Relaxed crystal structures

DyMnGa (P-62m), relaxed in r2SCAN:
{"group": "P-62m", "cell": {"a": 7.015, "c": 4.318}, "sites": [["Dy", "3f", 0.4299, 0, 0], ["Mn", "3g", 0.7669, 0, 0.5], ["Ga", "1a", 0, 0, 0], ["Ga", "2d", "1/3", "2/3", 0.5]]}

MnNiGe (P-62m), relaxed in r2SCAN:
{"group": "P-62m", "cell": {"a": 6.137, "c": 3.654}, "sites": [["Mn", "3f", 0.4228, 0, 0], ["Ni", "3g", 0.7515, 0, 0.5], ["Ge", "1a", 0, 0, 0], ["Ge", "2d", "1/3", "2/3", 0.5]]}

MnCuGe (P-62m), relaxed in r2SCAN:
{"group": "P-62m", "cell": {"a": 6.237, "c": 3.881}, "sites": [["Mn", "3f", 0.4307, 0, 0], ["Cu", "3g", 0.7578, 0, 0.5], ["Ge", "1a", 0, 0, 0], ["Ge", "2d", "1/3", "2/3", 0.5]]}

MnZnGe (Amm2), relaxed in r2SCAN:
{"group": "Amm2", "cell": {"a": 3.854, "b": 11.565, "c": 6.501}, "sites": [["Mn", "2a", 0, 0, 0], ["Mn", "4d", 0, 0.1938, 0.3726], ["Zn", "2b", 0.5, 0, 0.3296], ["Zn", "4e", 0.5, 0.1339, 0.7042], ["Ge", "2a", 0, 0, 0.5917], ["Ge", "4e", 0.5, 0.1649, 0.0765]]}
